Relaxed structures: P4/nmm CuMnAs(100) on P63/mmc C(0001)

2 cells of CuMnAs(100) on 9 of C(0001), with [011] along [11-20]; the film is strained by +1.8% and −2.5% in the plane and +0.4% along its normal. The learned potential PET-MAD placed the film on the substrate, for up to three pairs of terminations. DFT then relaxed up to 6 Å on each side of the interface, with the rest of the substrate held and the rest of the film rigid, and the same atoms of each slab alone.

The interface (14 As, 72 C, 14 Cu and 14 Mn atoms), relaxed in r2SCAN+rVV10:
114
Lattice="7.368 0 0 -3.684 6.3809 0 0 0 38.4" pbc="T T F"
C -0.019 1.413 6.892
C 2.437 1.413 6.892
C 4.893 1.413 6.892
C 1.209 2.122 6.892
C 3.665 2.122 6.892
C 6.121 2.122 6.892
C -1.247 3.541 6.892
C 1.209 3.541 6.892
C 3.665 3.541 6.892
C -0.019 4.249 6.892
C 2.437 4.249 6.892
C 4.893 4.249 6.892
C -2.475 5.668 6.892
C -0.019 5.668 6.892
C 2.437 5.668 6.892
C -1.247 6.376 6.892
C 1.209 6.376 6.892
C 3.665 6.376 6.892
C 1.222 0.707 10.396
C 3.678 0.707 10.396
C 6.134 0.707 10.396
C 1.222 2.125 10.396
C 3.678 2.125 10.396
C 6.134 2.125 10.396
C -0.006 2.834 10.396
C 2.45 2.834 10.396
C 4.906 2.834 10.396
C -0.006 4.252 10.396
C 2.45 4.252 10.396
C 4.906 4.252 10.396
C -1.234 4.961 10.396
C 1.222 4.961 10.396
C 3.678 4.961 10.396
C -1.234 6.379 10.396
C 1.222 6.379 10.396
C 3.678 6.379 10.396
C 0.031 1.397 13.711
C 2.488 1.398 13.71
C 4.944 1.393 13.711
C -1.198 2.106 13.71
C 1.259 2.107 13.706
C 3.718 2.106 13.711
C -1.195 3.526 13.713
C 1.262 3.525 13.713
C 3.717 3.523 13.71
C -2.425 4.233 13.708
C 0.034 4.234 13.709
C 2.491 4.232 13.715
C 2.489 5.649 13.711
C -2.427 5.651 13.713
C 0.03 5.653 13.707
C -3.654 6.36 13.713
C -1.199 6.361 13.707
C 1.262 6.356 13.711
C 0.023 0.005 17.096
C 4.93 0.004 17.086
C 1.254 0.711 17.072
C 3.703 0.712 17.071
C 6.16 0.712 17.096
C -1.2 2.13 17.086
C 1.256 2.128 17.059
C 3.709 2.13 17.083
C 0.029 2.836 17.063
C 2.482 2.839 17.066
C 4.939 2.837 17.095
C -2.431 4.258 17.088
C 0.027 4.254 17.064
C 2.48 4.256 17.085
C -1.2 4.961 17.066
C 1.253 4.968 17.078
C 3.708 4.966 17.098
C -1.205 6.378 17.06
As 0.957 2.694 20.416
As -0.88 5.878 20.414
Mn 6.191 1.263 20.641
Cu 3.203 1.858 20.644
Mn 4.18 4.745 20.638
Cu 1.471 5.113 20.558
Mn -0.439 4.011 22.231
Mn 1.381 0.807 22.288
As 4.74 2.747 22.259
Cu 4.142 0.266 22.413
Cu 2.293 3.469 22.413
As 2.875 5.923 22.485
Mn 6.056 1.4 24.243
Cu 3.283 1.905 24.218
As 0.862 2.623 24.245
Mn 4.231 4.561 24.243
As -0.99 5.83 24.245
Cu 1.376 5.058 24.271
Cu 4.173 0.293 26.115
Mn 1.375 0.804 26.115
As 4.711 2.73 26.115
Cu 2.331 3.483 26.115
Mn -0.467 3.994 26.115
As 2.869 5.921 26.115
Mn 6.05 1.377 28.011
Cu 3.252 1.888 28.011
As 0.872 2.641 28.011
Mn 4.208 4.567 28.011
Cu 1.41 5.078 28.011
As -0.97 5.831 28.011
Cu 4.173 0.293 29.906
Mn 1.375 0.804 29.906
As 4.711 2.73 29.906
Cu 2.331 3.483 29.906
Mn -0.467 3.994 29.906
As 2.869 5.921 29.906
Mn 6.05 1.377 31.802
Cu 3.252 1.888 31.802
As 0.872 2.641 31.802
Mn 4.208 4.567 31.802
Cu 1.41 5.078 31.802
As -0.97 5.831 31.802

The strained slab of P4/nmm CuMnAs(100) alone (14 As, 14 Cu and 14 Mn atoms), relaxed in r2SCAN+rVV10:
42
Lattice="7.368 0 0 -3.684 6.3809 0 0 0 25.6" pbc="T T F"
As 1.022 2.73 7.05
As -0.821 5.921 7.05
Mn 6.148 1.437 7.321
Cu 3.307 1.923 7.302
Mn 4.306 4.628 7.321
Cu 1.465 5.114 7.302
Mn 1.434 0.843 8.919
Mn -0.408 4.033 8.919
Cu 4.169 0.295 9.094
As 4.77 2.769 9.058
Cu 2.327 3.485 9.094
As 2.928 5.96 9.058
Mn 6.109 1.415 10.925
Cu 3.3 1.919 10.93
As 0.904 2.663 10.923
Mn 4.268 4.606 10.925
Cu 1.458 5.11 10.93
As -0.938 5.853 10.923
Cu 4.226 0.328 12.8
Mn 1.428 0.839 12.8
As 4.764 2.765 12.8
Cu 2.384 3.518 12.8
Mn -0.414 4.029 12.8
As 2.922 5.956 12.8
Mn 6.104 1.411 14.695
Cu 3.305 1.923 14.695
As 0.925 2.676 14.695
Mn 4.261 4.602 14.695
Cu 1.463 5.113 14.695
As -0.917 5.866 14.695
Cu 4.226 0.328 16.591
Mn 1.428 0.839 16.591
As 4.764 2.765 16.591
Cu 2.384 3.518 16.591
Mn -0.414 4.029 16.591
As 2.922 5.956 16.591
Mn 6.104 1.411 18.486
Cu 3.305 1.923 18.486
As 0.925 2.676 18.486
Mn 4.261 4.602 18.486
Cu 1.463 5.113 18.486
As -0.917 5.866 18.486
